Relaxed structures from a DFT study of N2 adsorbed on N/Ti-terminated TiN(100)

They can include metastable forms and reference structures, such as a clean host or a free molecule. Learned potentials proposed many of the starting structures, and made any amorphous part.

A slab (N50Ti48), relaxed in rev-vdW-DF2 with the first 48 atoms held:
98
Lattice="10.7848 0 0 -4.148 9.9552 0 0 0 22.5" pbc="T T F"
N 0.01 0 6
Ti 2.084 0.415 6
N 4.158 0.83 6
Ti 6.232 1.244 6
N 8.306 1.659 6
Ti -0.405 2.074 6
N 1.669 2.489 6
Ti 3.743 2.904 6
N 5.817 3.318 6
Ti 7.891 3.733 6
N -0.82 4.148 6
Ti 1.254 4.563 6
N 3.328 4.978 6
Ti 5.402 5.392 6
N 7.476 5.807 6
Ti -1.234 6.222 6
N 0.84 6.637 6
Ti 2.914 7.052 6
N 4.988 7.466 6
Ti 7.062 7.881 6
N -1.649 8.296 6
Ti 0.425 8.711 6
N 2.499 9.126 6
Ti 4.573 9.54 6
Ti 0.01 0 8.115
N 2.084 0.415 8.115
Ti 4.158 0.83 8.115
N 6.232 1.244 8.115
Ti 8.306 1.659 8.115
N -0.405 2.074 8.115
Ti 1.669 2.489 8.115
N 3.743 2.904 8.115
Ti 5.817 3.318 8.115
N 7.891 3.733 8.115
Ti -0.82 4.148 8.115
N 1.254 4.563 8.115
Ti 3.328 4.978 8.115
N 5.402 5.392 8.115
Ti 7.476 5.807 8.115
N -1.234 6.222 8.115
Ti 0.84 6.637 8.115
N 2.914 7.052 8.115
Ti 4.988 7.466 8.115
N 7.062 7.881 8.115
Ti -1.649 8.296 8.115
N 0.425 8.711 8.115
Ti 2.499 9.126 8.115
N 4.573 9.54 8.115
Ti 2.085 0.42 10.219
N 4.158 0.83 10.241
Ti 6.23 1.239 10.219
N 8.306 1.663 10.243
Ti -0.403 2.083 10.218
N 1.668 2.489 10.241
Ti 3.739 2.9 10.219
N 5.818 3.319 10.247
Ti 7.891 3.761 10.239
N -0.822 4.15 10.245
Ti 1.247 4.558 10.218
N 3.332 4.979 10.243
Ti 5.428 5.403 10.239
N 7.476 5.807 10.227
Ti -1.261 6.212 10.239
N 0.836 6.635 10.243
Ti 2.92 7.057 10.218
N 4.99 7.465 10.245
Ti 7.062 7.853 10.239
N -1.65 8.295 10.247
Ti 0.429 8.714 10.22
N 2.499 9.125 10.241
Ti 4.57 9.532 10.218
N -4.138 9.951 10.243
Ti 0.01 0 12.234
Ti 4.158 0.83 12.235
Ti 8.306 1.659 12.234
Ti 1.67 2.488 12.235
Ti 5.812 3.311 12.237
Ti -0.813 4.143 12.239
Ti 3.328 4.978 12.234
Ti 0.84 6.637 12.234
Ti 4.98 7.471 12.239
Ti -1.644 8.304 12.237
Ti 2.498 9.126 12.235
Ti 7.476 5.807 12.326
N 2.084 0.416 12.386
N 6.231 1.243 12.386
N -0.404 2.072 12.385
N 3.742 2.903 12.386
N 7.894 3.711 12.379
N 1.256 4.563 12.385
N 5.38 5.387 12.378
N -1.212 6.227 12.379
N 2.912 7.052 12.385
N 7.058 7.904 12.379
N 0.425 8.712 12.386
N 4.572 9.542 12.385
N 7.474 5.809 14.497
N 7.47 5.81 15.612

A slab (N50Ti48), relaxed in rev-vdW-DF2 with the first 48 atoms held:
98
Lattice="10.7848 0 0 -4.148 9.9552 0 0 0 22.5" pbc="T T F"
N 0.01 0 6
Ti 2.084 0.415 6
N 4.158 0.83 6
Ti 6.232 1.244 6
N 8.306 1.659 6
Ti -0.405 2.074 6
N 1.669 2.489 6
Ti 3.743 2.904 6
N 5.817 3.318 6
Ti 7.891 3.733 6
N -0.82 4.148 6
Ti 1.254 4.563 6
N 3.328 4.978 6
Ti 5.402 5.392 6
N 7.476 5.807 6
Ti -1.234 6.222 6
N 0.84 6.637 6
Ti 2.914 7.052 6
N 4.988 7.466 6
Ti 7.062 7.881 6
N -1.649 8.296 6
Ti 0.425 8.711 6
N 2.499 9.126 6
Ti 4.573 9.54 6
Ti 0.01 0 8.115
N 2.084 0.415 8.115
Ti 4.158 0.83 8.115
N 6.232 1.244 8.115
Ti 8.306 1.659 8.115
N -0.405 2.074 8.115
Ti 1.669 2.489 8.115
N 3.743 2.904 8.115
Ti 5.817 3.318 8.115
N 7.891 3.733 8.115
Ti -0.82 4.148 8.115
N 1.254 4.563 8.115
Ti 3.328 4.978 8.115
N 5.402 5.392 8.115
Ti 7.476 5.807 8.115
N -1.234 6.222 8.115
Ti 0.84 6.637 8.115
N 2.914 7.052 8.115
Ti 4.988 7.466 8.115
N 7.062 7.881 8.115
Ti -1.649 8.296 8.115
N 0.425 8.711 8.115
Ti 2.499 9.126 8.115
N 4.573 9.54 8.115
N 0.007 0.002 10.245
Ti 2.077 0.41 10.218
N 4.162 0.831 10.243
Ti 6.258 1.255 10.239
N 8.306 1.659 10.227
Ti -0.431 2.064 10.239
N 1.665 2.487 10.243
Ti 3.75 2.909 10.218
N 5.819 3.317 10.245
Ti 7.892 3.705 10.239
N -0.82 4.147 10.247
Ti 1.259 4.566 10.219
N 3.329 4.977 10.241
Ti 5.4 5.384 10.218
N 7.476 5.803 10.243
Ti -1.233 6.227 10.219
N 0.84 6.637 10.241
Ti 2.912 7.046 10.219
N 4.988 7.47 10.243
Ti 7.064 7.89 10.218
N -1.65 8.296 10.241
Ti 0.42 8.707 10.219
N 2.499 9.127 10.247
Ti 4.572 9.568 10.239
Ti 4.158 0.83 12.234
Ti 1.669 2.489 12.234
Ti 5.81 3.323 12.239
Ti -0.814 4.156 12.237
Ti 3.327 4.978 12.235
Ti 7.476 5.807 12.234
Ti 0.839 6.637 12.235
Ti 4.987 7.466 12.234
Ti -1.648 8.295 12.235
Ti 2.494 9.118 12.237
Ti -4.131 9.951 12.239
Ti 8.306 1.659 12.326
N 2.086 0.415 12.385
N 6.209 1.239 12.378
N -0.383 2.079 12.379
N 3.741 2.904 12.385
N 7.887 3.756 12.378
N 1.255 4.564 12.386
N 5.401 5.394 12.384
N -1.234 6.223 12.386
N 2.913 7.051 12.386
N 7.062 7.88 12.385
N 0.424 8.71 12.386
N 4.576 9.518 12.379
N 8.294 1.667 14.497
N 8.28 1.676 15.612
